Relaxed point defects in Co2P3As (P21)

Each is one defect in a periodic cell, named by the atoms that it adds and removes. Nearby atoms may have rearranged, and its site needn't be the most stable one. Unless it was free, the lattice is the bulk crystal's, which may come from another functional.

One Co vacancy (As12Co23P36, charge -1), relaxed in r2SCAN:
71
Lattice="0.899 0 10.3128 7.9801 -5.6051 -5.1419 7.9801 5.6051 -5.1419" pbc="T T T"
Co 13.333 -0.031 -7.896
P 12.703 -2.09 -7.341
As 13.001 0.731 -5.699
P 10.07 -3.518 -5.567
P 10.075 2.047 -5.531
Co 12.095 -2.744 -5.331
Co 12.073 2.85 -5.343
Co 9.478 0.043 -4.957
Co 15.12 0.038 -4.908
P 11.492 -0.745 -4.742
As 8.569 3.523 -4.569
As 8.61 -2.059 -4.539
P 6.189 2.108 -3.155
P 8.774 -4.866 -3.051
P 6.173 -3.491 -3.124
P 11.795 2.131 -3.148
P 8.887 0.717 -2.932
P 14.568 0.7 -2.873
Co 5.377 -0.019 -2.795
Co 10.984 -0.017 -2.761
Co 8.212 -2.81 -2.332
Co 8.233 2.764 -2.345
P 4.725 -2.087 -2.203
P 10.32 -2.091 -2.191
P 10.307 3.537 -2.219
P 7.408 -0.694 -1.973
P 13.053 -0.701 -1.978
P 7.412 4.917 -1.99
As 4.954 0.716 -0.596
As 10.634 0.726 -0.562
P 7.723 -3.551 -0.353
P 7.725 2.046 -0.37
P 13.383 2.029 -0.362
Co 9.735 -2.764 -0.169
Co 9.743 2.844 -0.165
P 3.227 -0.704 0.168
Co 7.089 0.037 0.197
Co 12.762 0.025 0.195
P 9.112 -0.754 0.401
P 14.777 -0.772 0.448
P 9.154 4.857 0.453
As 6.196 -2.074 0.597
As 11.858 -2.087 0.584
As 6.242 3.527 0.607
P 9.46 -3.501 2.033
P 3.781 2.095 1.968
P 9.442 2.103 2.014
P 6.503 0.703 2.213
P 12.153 0.698 2.214
Co 2.917 -0.006 2.319
Co 8.615 -0.033 2.384
Co 5.898 -2.839 2.805
Co 11.511 -2.807 2.788
Co 11.526 2.748 2.782
Co 5.871 2.769 2.787
P 7.981 -2.109 2.979
P 7.986 3.504 3.002
P 5.018 -0.699 3.126
P 10.679 -0.7 3.17
As 2.638 0.714 4.539
As 8.259 0.712 4.58
P 5.355 2.035 4.761
As 8.483 -4.879 4.909
Co 7.403 -2.771 5.021
Co 7.36 2.809 4.986
Co 4.753 0.03 5.325
P 6.762 -0.767 5.544
As 3.885 -2.096 5.725
P 4.199 0.72 7.342
Co 0.751 -0.043 7.651
P 2.875 -0.76 8.344

One Co vacancy (As12Co23P36, charge -3), relaxed in r2SCAN:
71
Lattice="0.899 0 10.3128 7.9801 -5.6051 -5.1419 7.9801 5.6051 -5.1419" pbc="T T T"
Co 13.308 -0.032 -7.919
P 12.703 -2.084 -7.346
As 12.95 0.737 -5.726
P 10.108 -3.525 -5.566
P 10.065 2.052 -5.531
Co 12.109 -2.73 -5.33
Co 12.067 2.851 -5.342
Co 15.042 0.033 -5.079
Co 9.463 0.044 -4.968
P 11.482 -0.738 -4.752
As 8.617 -2.071 -4.563
As 8.558 3.515 -4.559
P 8.769 -4.875 -3.102
P 6.165 -3.496 -3.13
P 6.188 2.107 -3.146
P 11.805 2.132 -3.14
P 8.894 0.714 -2.934
P 14.667 0.663 -2.93
Co 5.389 -0.02 -2.788
Co 10.991 -0.015 -2.763
Co 8.218 -2.814 -2.365
Co 8.233 2.754 -2.355
P 4.73 -2.092 -2.202
P 10.322 -2.096 -2.182
P 10.298 3.537 -2.2
P 7.419 -0.701 -1.98
P 13.087 -0.677 -2.004
P 7.393 4.91 -2.049
As 4.969 0.721 -0.589
As 10.622 0.731 -0.557
P 7.712 -3.579 -0.391
P 7.723 2.048 -0.373
P 13.368 2.039 -0.38
Co 9.729 -2.781 -0.155
Co 9.726 2.856 -0.136
P 3.241 -0.699 0.162
Co 7.093 0.031 0.194
Co 12.753 0.031 0.172
P 9.109 -0.766 0.406
P 14.764 -0.773 0.444
As 6.199 -2.092 0.58
As 11.851 -2.085 0.568
As 6.247 3.545 0.581
P 9.062 4.897 0.557
P 3.787 2.101 1.979
P 9.441 2.117 2.036
P 9.478 -3.52 2.077
P 6.507 0.708 2.207
P 12.153 0.705 2.211
Co 2.913 -0.009 2.328
Co 8.613 -0.035 2.388
Co 5.912 -2.842 2.79
Co 11.523 -2.795 2.78
Co 5.878 2.78 2.773
Co 11.53 2.758 2.788
P 7.985 -2.118 2.987
P 8.012 3.525 3.043
P 5.019 -0.697 3.123
P 10.679 -0.696 3.162
As 2.607 0.682 4.573
As 8.246 0.707 4.583
P 5.346 2.04 4.748
As 8.469 -4.882 4.924
Co 7.39 -2.776 5.032
Co 7.35 2.798 5.006
Co 4.743 0.034 5.333
P 6.751 -0.773 5.546
As 3.869 -2.088 5.721
P 4.217 0.726 7.358
Co 0.863 -0.044 7.843
P 2.921 -0.742 8.423

One As vacancy (As11Co24P36, charge -3), loosely relaxed in r2SCAN:
71
Lattice="0.899 0 10.3128 7.9801 -5.6051 -5.1419 7.9801 5.6051 -5.1419" pbc="T T T"
Co 13.339 -0.024 -7.918
P 12.684 -2.091 -7.343
As 13.003 0.736 -5.726
P 10.103 2.053 -5.541
P 10.012 -3.42 -5.439
Co 12.115 -2.752 -5.324
Co 12.1 2.844 -5.317
Co 15.102 0.039 -4.972
Co 9.519 0.07 -4.975
P 11.517 -0.742 -4.746
As 8.602 3.518 -4.556
P 6.192 -3.487 -3.168
P 6.176 2.105 -3.145
P 11.789 2.11 -3.143
P 8.883 -4.884 -2.954
P 8.882 0.707 -2.949
P 14.505 0.719 -2.941
Co 10.968 -0.025 -2.781
Co 5.366 -0.021 -2.749
Co 8.168 -2.864 -2.381
Co 8.238 2.774 -2.361
P 10.246 -2.114 -2.269
P 4.707 -2.09 -2.199
P 10.328 3.52 -2.19
P 7.42 -0.729 -2.037
P 13.021 -0.708 -1.987
P 7.42 4.906 -2.002
As 5 0.732 -0.568
As 10.629 0.712 -0.572
P 7.756 -3.549 -0.414
P 7.74 2.042 -0.38
P 13.374 2.054 -0.388
Co 9.748 2.846 -0.165
Co 9.765 -2.772 -0.116
Co 1.502 0.044 0.169
Co 7.12 0.033 0.176
Co 12.738 0.031 0.185
P 9.127 -0.77 0.412
P 3.5 -0.746 0.394
P 14.756 -0.745 0.404
P 9.13 4.859 0.41
As 6.248 -2.086 0.575
As 11.875 -2.094 0.596
As 6.245 3.522 0.591
P 9.442 -3.483 2.045
P 3.791 2.122 1.991
P 9.423 2.108 2.01
P 6.528 0.704 2.199
P 12.143 0.703 2.204
Co 2.997 -0.022 2.382
Co 8.625 -0.02 2.396
Co 8.618 5.584 2.394
Co 5.838 -2.838 2.744
Co 11.499 -2.833 2.824
Co 5.872 2.769 2.774
Co 11.48 2.766 2.784
P 7.966 3.517 2.969
P 8.011 -2.099 3.072
P 5.062 -0.708 3.16
P 10.68 -0.71 3.17
As 8.273 -4.847 4.597
As 2.663 0.737 4.585
As 8.278 0.71 4.608
P 5.385 2.046 4.768
Co 7.342 -2.796 5.05
Co 7.404 2.842 5
Co 4.776 0.035 5.331
P 6.808 -0.78 5.596
As 3.887 -2.08 5.729
P 4.164 0.717 7.376
P 2.696 -0.685 8.311

One P vacancy (As12Co24P35, charge +3), relaxed in r2SCAN:
71
Lattice="0.899 0 10.3128 7.9801 -5.6051 -5.1419 7.9801 5.6051 -5.1419" pbc="T T T"
Co 13.339 -0.022 -7.928
P 12.697 -2.081 -7.374
As 13.004 0.726 -5.71
P 10.151 -3.569 -5.503
P 10.103 2.032 -5.52
Co 12.17 -2.721 -5.407
Co 12.119 2.826 -5.307
Co 9.482 0.028 -4.958
Co 15.102 0.035 -4.949
P 11.49 -0.76 -4.788
As 8.627 -2.101 -4.585
As 8.595 3.515 -4.576
P 6.162 -3.507 -3.149
P 6.184 2.083 -3.134
P 11.816 2.093 -3.132
P 8.861 0.723 -2.965
P 8.864 -4.912 -2.949
P 14.515 0.724 -2.919
Co 10.982 -0.066 -2.752
Co 5.361 -0.035 -2.753
Co 8.236 -2.836 -2.368
Co 8.223 2.775 -2.361
P 4.705 -2.093 -2.193
P 10.317 3.474 -2.181
P 10.083 -1.847 -2.034
P 7.4 -0.698 -2.002
P 13.082 -0.699 -1.971
P 7.393 4.899 -1.992
As 5 0.74 -0.501
As 10.645 0.745 -0.515
P 7.744 -3.577 -0.364
P 7.74 2.039 -0.374
P 13.36 2.049 -0.358
Co 9.758 -2.754 -0.16
Co 9.744 2.851 -0.149
Co 1.507 0.027 0.187
Co 7.127 0.028 0.179
Co 12.745 0.041 0.19
P 3.498 -0.796 0.396
P 14.751 -0.76 0.408
P 9.132 -0.743 0.433
P 9.137 4.868 0.412
As 6.252 -2.083 0.572
As 11.877 -2.078 0.564
As 6.218 3.532 0.568
P 9.432 -3.503 2.046
P 9.449 2.092 2.038
P 6.494 0.73 2.181
P 12.151 0.71 2.225
Co 2.937 -0.145 2.382
Co 8.615 -0.028 2.407
Co 8.628 5.587 2.399
Co 5.873 -2.828 2.796
Co 11.484 -2.838 2.783
Co 5.971 2.819 2.772
Co 11.493 2.768 2.813
P 7.959 -2.086 2.976
P 8.005 3.52 2.98
P 5.029 -0.711 3.141
P 10.678 -0.72 3.159
As 8.287 -4.876 4.608
As 2.665 0.724 4.566
As 8.27 0.715 4.612
P 5.4 2.035 4.753
Co 7.388 -2.769 5.005
Co 7.391 2.834 4.988
Co 4.767 0.034 5.332
P 6.763 -0.77 5.568
As 3.88 -2.074 5.752
P 4.168 0.71 7.36
P 2.7 -0.709 8.303

One P vacancy (As12Co24P35, charge -3, atomic moments summing to 1.8 μB), relaxed in r2SCAN:
71
Lattice="0.899 0 10.3128 7.9801 -5.6051 -5.1419 7.9801 5.6051 -5.1419" pbc="T T T"
Co 13.339 -0.017 -7.925
P 12.698 -2.085 -7.364
As 12.986 0.725 -5.71
P 10.099 2.047 -5.517
P 10.173 -3.531 -5.448
Co 12.162 -2.709 -5.397
Co 12.109 2.847 -5.32
Co 9.475 0.033 -4.963
Co 15.096 0.031 -4.946
P 11.487 -0.76 -4.742
As 8.611 -2.091 -4.538
As 8.601 3.522 -4.544
P 6.165 -3.489 -3.155
P 6.173 2.108 -3.157
P 11.792 2.08 -3.133
P 8.878 -4.906 -2.925
P 8.891 0.692 -2.931
P 14.509 0.705 -2.915
Co 5.356 -0.019 -2.765
Co 10.976 -0.043 -2.75
Co 8.197 -2.832 -2.336
Co 8.22 2.749 -2.345
P 10.352 -2.175 -2.233
P 4.708 -2.084 -2.197
P 10.314 3.469 -2.187
P 7.409 -0.708 -1.981
P 13.059 -0.739 -1.981
P 7.405 4.894 -1.984
As 10.628 0.708 -0.563
As 4.998 0.749 -0.536
P 7.733 -3.56 -0.362
P 7.731 2.041 -0.365
P 13.353 2.05 -0.367
Co 9.727 -2.751 -0.163
Co 9.743 2.83 -0.151
Co 1.509 0.042 0.198
Co 7.11 0.032 0.182
Co 12.739 0.037 0.2
P 3.511 -0.758 0.414
P 9.122 -0.757 0.405
P 14.752 -0.754 0.409
P 9.139 4.86 0.408
As 6.232 -2.084 0.601
As 11.854 -2.092 0.586
As 6.216 3.513 0.609
P 9.434 -3.488 2.025
P 9.448 2.105 2.022
P 6.488 0.747 2.204
P 12.146 0.708 2.222
Co 2.939 -0.133 2.395
Co 8.621 -0.026 2.396
Co 8.639 5.589 2.393
Co 5.869 -2.83 2.794
Co 11.49 -2.82 2.79
Co 5.999 2.828 2.783
Co 11.501 2.774 2.806
P 7.972 -2.088 2.972
P 8 3.517 2.977
P 5.041 -0.68 3.145
P 10.67 -0.709 3.174
As 2.651 0.746 4.547
As 8.287 -4.869 4.594
As 8.264 0.731 4.587
P 5.341 2.063 4.68
Co 7.381 -2.754 4.996
Co 7.407 2.847 5.017
Co 4.752 0.042 5.341
P 6.761 -0.742 5.56
As 3.875 -2.079 5.747
P 4.163 0.727 7.363
P 2.7 -0.688 8.328

One P vacancy (As12Co24P35, charge +2, atomic moments summing to 0.8 μB), relaxed in r2SCAN:
71
Lattice="0.899 0 10.3128 7.9801 -5.6051 -5.1419 7.9801 5.6051 -5.1419" pbc="T T T"
Co 13.339 -0.019 -7.923
P 12.697 -2.081 -7.365
As 13.001 0.726 -5.712
P 10.147 -3.563 -5.494
P 10.099 2.038 -5.523
Co 12.168 -2.723 -5.393
Co 12.114 2.828 -5.314
Co 9.477 0.033 -4.961
Co 15.105 0.031 -4.949
P 11.487 -0.758 -4.784
As 8.615 -2.098 -4.575
As 8.592 3.519 -4.572
P 6.171 -3.501 -3.158
P 6.181 2.089 -3.141
P 11.813 2.097 -3.139
P 8.856 0.724 -2.964
P 8.869 -4.914 -2.945
P 14.513 0.711 -2.922
Co 10.973 -0.055 -2.757
Co 5.359 -0.032 -2.759
Co 8.244 -2.836 -2.363
Co 8.225 2.776 -2.359
P 4.71 -2.092 -2.196
P 10.323 3.473 -2.178
P 10.109 -1.863 -2.044
P 7.401 -0.697 -1.997
P 13.063 -0.709 -1.97
P 7.397 4.902 -1.987
As 5.009 0.741 -0.519
As 10.644 0.739 -0.522
P 7.743 -3.578 -0.367
P 7.743 2.038 -0.369
P 13.36 2.046 -0.359
Co 9.759 -2.76 -0.166
Co 9.748 2.845 -0.153
Co 1.51 0.03 0.196
Co 7.13 0.025 0.181
Co 12.743 0.038 0.197
P 3.505 -0.787 0.394
P 14.751 -0.756 0.409
P 9.135 -0.749 0.432
P 9.138 4.859 0.415
As 6.251 -2.089 0.581
As 11.874 -2.087 0.593
As 6.225 3.527 0.573
P 9.436 -3.5 2.033
P 9.449 2.098 2.031
P 6.491 0.722 2.186
P 12.15 0.714 2.227
Co 2.943 -0.148 2.382
Co 8.614 -0.027 2.403
Co 8.632 5.587 2.395
Co 5.876 -2.838 2.795
Co 11.49 -2.832 2.798
Co 5.958 2.813 2.772
Co 11.5 2.77 2.811
P 7.964 -2.087 2.97
P 8 3.52 2.973
P 5.037 -0.72 3.149
P 10.678 -0.715 3.164
As 8.288 -4.875 4.598
As 2.666 0.715 4.567
As 8.262 0.726 4.604
P 5.371 2.044 4.729
Co 7.387 -2.765 4.993
Co 7.391 2.84 4.99
Co 4.763 0.032 5.334
P 6.764 -0.761 5.562
As 3.882 -2.078 5.757
P 4.167 0.715 7.363
P 2.703 -0.704 8.318

One P vacancy (As12Co24P35, charge -2, atomic moments summing to 1 μB), relaxed in r2SCAN:
71
Lattice="0.899 0 10.3128 7.9801 -5.6051 -5.1419 7.9801 5.6051 -5.1419" pbc="T T T"
Co 13.332 -0.016 -7.907
P 12.682 -2.082 -7.331
As 13.022 0.739 -5.704
P 10.108 -3.563 -5.531
P 10.107 2.055 -5.525
Co 12.111 -2.76 -5.303
Co 9.484 0.044 -4.968
Co 15.085 -0.011 -4.915
P 11.498 -0.743 -4.741
As 8.594 -2.074 -4.599
As 8.605 3.532 -4.555
P 6.159 -3.494 -3.105
P 6.174 2.117 -3.143
P 11.809 2.115 -3.148
P 8.876 -4.854 -2.908
P 8.885 0.718 -2.946
P 14.5 0.704 -2.926
Co 5.347 -0.008 -2.783
Co 10.972 -0.016 -2.763
Co 8.185 -2.783 -2.485
Co 8.236 2.781 -2.36
P 4.702 -2.076 -2.193
P 10.332 3.52 -2.189
P 10.27 -2.1 -2.141
P 7.406 -0.707 -2.031
P 13.02 -0.709 -1.983
P 7.419 4.93 -1.974
As 5.023 0.709 -0.557
As 10.634 0.733 -0.565
P 7.749 2.036 -0.378
P 13.361 2.055 -0.371
Co 4.134 -2.759 -0.175
Co 9.748 2.849 -0.166
Co 9.838 -2.725 -0.082
Co 1.51 0.04 0.184
Co 7.146 0.014 0.16
Co 12.738 0.041 0.191
As 6.457 -2.319 0.424
P 3.53 -0.761 0.413
P 9.156 -0.756 0.423
P 14.751 -0.739 0.422
P 9.116 4.85 0.41
As 11.884 -2.079 0.618
As 6.241 3.506 0.598
P 9.389 -3.492 1.979
P 3.79 2.124 2.02
P 9.43 2.111 2.014
P 6.522 0.693 2.182
P 12.147 0.715 2.222
Co 2.997 -0.02 2.39
Co 8.617 -0.017 2.392
Co 8.609 5.582 2.395
Co 5.867 -2.844 2.781
Co 11.491 -2.828 2.799
Co 5.871 2.767 2.791
Co 11.484 2.782 2.802
P 7.949 -2.088 2.948
P 7.965 3.516 2.97
P 5.062 -0.721 3.125
P 10.672 -0.701 3.171
As 8.28 -4.87 4.597
As 8.271 0.732 4.589
As 2.604 0.755 4.585
P 5.38 2.042 4.768
Co 7.388 -2.751 4.99
Co 7.387 2.849 4.999
Co 4.742 0.04 5.322
P 6.755 -0.748 5.549
As 3.879 -2.081 5.745
P 4.151 0.717 7.354
P 2.687 -0.692 8.32

One P vacancy (As12Co24P35, charge -4, atomic moments summing to 0.9 μB), relaxed in r2SCAN:
71
Lattice="0.899 0 10.3128 7.9801 -5.6051 -5.1419 7.9801 5.6051 -5.1419" pbc="T T T"
Co 13.342 -0.017 -7.927
P 12.693 -2.083 -7.369
As 12.982 0.72 -5.708
P 10.101 2.047 -5.519
P 10.191 -3.525 -5.436
Co 12.167 -2.697 -5.432
Co 12.108 2.849 -5.317
Co 9.478 0.031 -4.966
Co 15.093 0.027 -4.945
P 11.49 -0.78 -4.741
As 8.619 -2.096 -4.537
As 8.606 3.52 -4.541
P 6.165 -3.488 -3.151
P 6.172 2.112 -3.159
P 11.787 2.08 -3.137
P 8.877 -4.908 -2.922
P 8.897 0.687 -2.931
P 14.505 0.702 -2.916
Co 5.357 -0.018 -2.767
Co 10.98 -0.042 -2.754
Co 8.197 -2.831 -2.336
Co 8.221 2.744 -2.344
P 10.384 -2.201 -2.22
P 4.711 -2.083 -2.193
P 10.312 3.467 -2.186
P 7.41 -0.708 -1.981
P 13.058 -0.746 -1.982
P 7.403 4.89 -1.982
As 10.626 0.703 -0.565
As 4.992 0.767 -0.536
P 7.73 -3.559 -0.36
P 7.725 2.047 -0.363
P 13.354 2.05 -0.369
Co 9.719 -2.748 -0.155
Co 9.745 2.829 -0.148
Co 1.509 0.042 0.197
Co 7.107 0.036 0.177
Co 12.736 0.036 0.197
P 3.512 -0.754 0.413
P 9.118 -0.755 0.407
P 14.752 -0.753 0.409
P 9.135 4.858 0.411
As 6.229 -2.081 0.602
As 11.85 -2.094 0.577
As 6.191 3.503 0.618
P 9.42 -3.485 2.029
P 9.449 2.106 2.024
P 12.149 0.707 2.221
P 6.49 0.756 2.202
Co 2.938 -0.131 2.398
Co 8.617 -0.025 2.396
Co 8.635 5.59 2.395
Co 5.862 -2.831 2.789
Co 11.477 -2.819 2.767
Co 6.019 2.834 2.791
Co 11.502 2.774 2.803
P 7.965 -2.089 2.973
P 8.008 3.516 2.983
P 5.041 -0.677 3.143
P 10.67 -0.71 3.173
As 8.289 -4.867 4.593
As 2.644 0.748 4.554
As 8.266 0.73 4.586
P 5.348 2.065 4.676
Co 7.383 -2.751 5.002
Co 7.415 2.847 5.03
Co 4.751 0.044 5.338
P 6.762 -0.741 5.563
As 3.877 -2.079 5.744
P 4.163 0.732 7.359
P 2.7 -0.684 8.328

One interstitial Co atom (As12Co25P36, charge +1), relaxed in r2SCAN:
73
Lattice="0.899 0 10.3128 7.9801 -5.6051 -5.1419 7.9801 5.6051 -5.1419" pbc="T T T"
Co 13.355 -0.036 -7.926
P 12.701 -2.093 -7.346
As 12.976 0.733 -5.73
P 10.103 -3.55 -5.518
P 10.133 2.023 -5.504
Co 12.112 -2.762 -5.324
Co 9.478 0.027 -4.967
Co 15.052 0.06 -5.003
P 11.491 -0.758 -4.759
As 8.592 -2.079 -4.553
As 8.608 3.527 -4.574
P 6.198 -3.501 -3.151
P 6.19 2.109 -3.162
P 11.794 2.111 -3.152
P 8.881 0.713 -2.959
P 14.438 0.755 -2.959
P 8.892 -4.887 -2.937
Co 5.386 -0.02 -2.784
Co 10.974 -0.027 -2.786
Co 8.249 -2.826 -2.362
Co 8.234 2.773 -2.375
P 4.766 -2.099 -2.184
P 10.34 -2.093 -2.202
P 10.329 3.519 -2.221
P 7.427 -0.706 -1.994
P 13.009 -0.688 -1.995
P 7.413 4.903 -2.016
As 5.026 0.731 -0.58
As 10.644 0.682 -0.578
P 7.73 -3.556 -0.39
P 7.716 2.045 -0.408
P 13.361 2.026 -0.369
Co 4.148 -2.759 -0.166
Co 9.751 -2.773 -0.184
Co 9.742 2.813 -0.236
Co 1.52 0.048 0.198
Co 7.13 0.038 0.189
Co 12.75 0.017 0.19
P 3.542 -0.754 0.415
P 9.119 -0.799 0.361
P 14.77 -0.739 0.422
P 9.048 4.898 0.356
As 6.25 -2.075 0.602
As 11.861 -2.096 0.594
As 6.238 3.538 0.581
P 9.777 1.728 1.832
P 9.423 -3.478 2.014
P 3.829 2.114 1.989
Co 9.677 3.745 1.997
P 12.177 0.641 2.237
P 6.563 0.735 2.201
Co 8.469 -5.443 2.427
Co 8.665 -0.063 2.359
Co 3.011 -0.016 2.374
Co 5.845 -2.8 2.803
Co 11.505 -2.844 2.807
Co 11.608 2.685 2.838
Co 5.884 2.795 2.78
P 7.959 -2.078 2.968
P 7.842 3.754 3.033
P 10.706 -0.768 3.202
P 5.066 -0.675 3.16
As 8.286 -4.843 4.612
As 2.66 0.73 4.573
As 8.288 0.749 4.55
P 5.386 2.055 4.763
Co 7.371 -2.743 4.998
Co 7.393 2.865 4.976
Co 4.763 0.05 5.342
P 6.783 -0.73 5.545
As 3.87 -2.047 5.72
P 4.201 0.728 7.36
P 2.814 -0.673 8.441

One interstitial Co atom (As12Co25P36, charge +3), relaxed in r2SCAN:
73
Lattice="0.899 0 10.3128 7.9801 -5.6051 -5.1419 7.9801 5.6051 -5.1419" pbc="T T T"
Co 13.358 -0.021 -7.909
P 12.685 -2.08 -7.348
As 12.986 0.743 -5.716
P 10.085 -3.553 -5.526
P 10.108 2.047 -5.499
Co 12.096 -2.755 -5.332
Co 9.469 0.04 -4.97
Co 15.086 0.063 -4.94
P 11.471 -0.747 -4.758
As 8.589 -2.076 -4.56
As 8.596 3.54 -4.58
P 6.145 2.112 -3.181
P 6.186 -3.497 -3.142
P 11.781 2.106 -3.133
P 8.874 0.7 -2.975
P 8.883 -4.883 -2.936
P 14.485 0.751 -2.919
Co 5.357 -0.018 -2.777
Co 10.968 -0.017 -2.777
Co 16.579 0.02 -2.745
Co 8.235 -2.825 -2.357
Co 8.214 2.789 -2.397
P 4.734 -2.079 -2.186
P 10.333 -2.087 -2.197
P 10.316 3.522 -2.197
P 7.399 -0.717 -2.017
P 13.016 -0.674 -1.974
P 7.413 4.918 -1.983
As 4.981 0.733 -0.593
As 10.645 0.698 -0.574
P 7.795 1.888 -0.615
P 7.737 -3.548 -0.375
P 13.343 2.042 -0.351
Co 9.747 -2.757 -0.171
Co 4.128 -2.748 -0.168
Co 9.728 2.833 -0.162
Co 1.494 0.046 0.182
Co 7.111 0.041 0.191
Co 12.741 0.035 0.214
P 9.142 -0.78 0.394
P 3.501 -0.749 0.401
P 14.755 -0.741 0.429
P 9.118 4.875 0.412
As 6.228 -2.082 0.597
As 11.858 -2.079 0.61
As 6.128 3.632 0.658
Co 7.78 2.147 1.44
P 9.436 -3.482 2.015
P 9.78 1.971 1.951
P 3.808 2.1 1.99
P 6.484 0.629 2.254
P 12.189 0.676 2.251
Co 2.99 -0.025 2.382
Co 8.639 -0.022 2.381
Co 5.85 -2.809 2.811
Co 11.488 -2.826 2.809
Co 5.829 2.806 2.833
Co 11.532 2.772 2.835
P 7.966 -2.083 2.977
P 7.838 3.682 3.012
P 4.989 -0.736 3.209
P 10.689 -0.719 3.195
As 8.27 -4.85 4.605
As 2.642 0.74 4.579
As 8.266 0.738 4.6
P 5.366 2.043 4.795
Co 7.369 -2.746 4.997
Co 7.382 2.863 4.984
Co 4.744 0.04 5.355
P 6.76 -0.746 5.557
As 3.868 -2.069 5.76
P 4.151 0.716 7.37
P 2.684 -0.693 8.324

One interstitial Co atom (As12Co25P36, charge -1), relaxed in r2SCAN:
73
Lattice="0.899 0 10.3128 7.9801 -5.6051 -5.1419 7.9801 5.6051 -5.1419" pbc="T T T"
Co 13.362 -0.036 -7.92
P 12.702 -2.09 -7.342
As 12.98 0.729 -5.73
P 10.104 -3.547 -5.526
P 10.129 2.038 -5.523
Co 12.113 -2.762 -5.317
Co 9.472 0.035 -4.985
Co 15.064 0.054 -5.008
P 11.488 -0.75 -4.761
As 8.597 -2.078 -4.564
As 8.604 3.522 -4.579
P 6.189 2.115 -3.155
P 11.788 2.11 -3.159
P 6.207 -3.504 -3.146
P 8.893 0.713 -2.957
P 14.428 0.748 -2.965
P 8.891 -4.891 -2.944
Co 5.402 -0.019 -2.773
Co 10.968 -0.031 -2.789
Co 8.25 -2.827 -2.368
Co 8.237 2.775 -2.374
P 4.781 -2.102 -2.186
P 10.336 -2.089 -2.204
P 10.334 3.526 -2.217
P 7.435 -0.698 -1.997
P 12.998 -0.687 -2.001
P 7.415 4.906 -2.011
As 5.029 0.729 -0.574
As 10.65 0.702 -0.592
P 7.736 -3.557 -0.392
P 13.362 2.037 -0.378
P 7.738 2.051 -0.397
Co 9.769 2.815 -0.252
Co 9.753 -2.767 -0.187
Co 4.149 -2.764 -0.149
Co 1.52 0.047 0.19
Co 7.136 0.038 0.186
Co 12.745 0.023 0.168
P 3.54 -0.758 0.411
P 9.127 -0.786 0.365
P 14.757 -0.736 0.426
P 9.073 4.889 0.382
As 6.253 -2.079 0.597
As 11.857 -2.089 0.593
As 6.246 3.537 0.588
P 9.725 1.737 1.854
P 9.414 -3.482 2.007
P 3.818 2.114 1.988
Co 9.658 3.748 2.034
P 6.551 0.728 2.209
P 12.163 0.671 2.212
Co 8.446 -5.44 2.424
Co 8.639 -0.073 2.37
Co 3.006 -0.012 2.369
Co 5.836 -2.808 2.794
Co 11.51 -2.835 2.798
Co 11.66 2.709 2.828
Co 5.857 2.789 2.784
P 7.953 -2.087 2.966
P 7.841 3.718 3.035
P 10.703 -0.753 3.187
P 5.06 -0.685 3.16
As 8.285 -4.855 4.607
As 2.661 0.725 4.574
As 8.27 0.75 4.557
P 5.376 2.054 4.771
Co 7.384 -2.746 4.995
Co 7.373 2.862 5
Co 4.762 0.046 5.344
P 6.782 -0.733 5.551
As 3.883 -2.069 5.762
P 4.206 0.726 7.363
P 2.854 -0.705 8.427

One interstitial Co atom (As12Co25P36, charge -3), loosely relaxed in r2SCAN:
73
Lattice="0.899 0 10.3128 7.9801 -5.6051 -5.1419 7.9801 5.6051 -5.1419" pbc="T T T"
Co 13.371 -0.033 -7.889
P 12.681 -2.096 -7.339
As 12.994 0.719 -5.703
P 10.085 -3.559 -5.548
P 10.135 2.038 -5.51
Co 12.075 -2.771 -5.309
Co 12.125 2.836 -5.292
Co 9.494 0.026 -4.983
Co 15.103 0.04 -4.982
P 11.487 -0.76 -4.734
As 8.603 -2.087 -4.576
As 8.615 3.526 -4.613
P 6.141 2.101 -3.153
P 6.192 -3.507 -3.141
P 11.796 2.092 -3.121
P 8.903 -4.895 -2.956
P 8.899 0.706 -2.985
P 14.519 0.694 -2.941
Co 5.358 -0.037 -2.767
Co 10.988 -0.033 -2.741
Co 8.249 2.785 -2.472
Co 8.24 -2.833 -2.386
P 4.75 -2.096 -2.183
P 10.33 -2.096 -2.172
P 10.321 3.496 -2.177
P 7.419 -0.708 -2.044
P 13.041 -0.722 -2.002
P 7.443 4.903 -2.022
As 4.952 0.72 -0.581
P 7.678 2.003 -0.626
As 10.6 0.704 -0.537
P 7.747 -3.561 -0.394
P 13.356 2.028 -0.379
Co 9.768 2.836 -0.156
Co 9.742 -2.767 -0.145
Co 7.072 0 0.053
Co 1.492 0.032 0.15
Co 12.733 0.021 0.17
P 3.494 -0.764 0.402
P 9.084 -0.76 0.45
P 14.739 -0.763 0.428
P 9.124 4.833 0.417
As 6.21 3.549 0.514
As 6.256 -2.088 0.579
As 11.86 -2.097 0.584
Co 7.738 2.092 1.408
P 9.433 -3.502 2.02
P 3.804 2.097 2.001
P 6.513 0.607 2.207
P 12.196 0.687 2.216
P 9.617 2.052 2.231
Co 2.998 -0.041 2.39
Co 8.64 5.585 2.409
Co 8.69 -0.06 2.502
Co 5.866 -2.849 2.781
Co 11.488 -2.833 2.776
Co 5.79 2.76 2.788
Co 11.579 2.763 2.809
P 7.972 -2.095 2.978
P 8.021 3.514 3.026
P 5.017 -0.751 3.176
P 10.721 -0.714 3.176
As 8.26 -4.887 4.6
As 2.64 0.716 4.59
As 8.259 0.721 4.656
P 5.379 2.034 4.755
Co 7.386 -2.773 5.011
Co 7.378 2.837 5.057
Co 4.751 0.012 5.321
P 6.757 -0.768 5.576
As 3.884 -2.106 5.742
P 4.18 0.71 7.355
P 2.73 -0.696 8.305
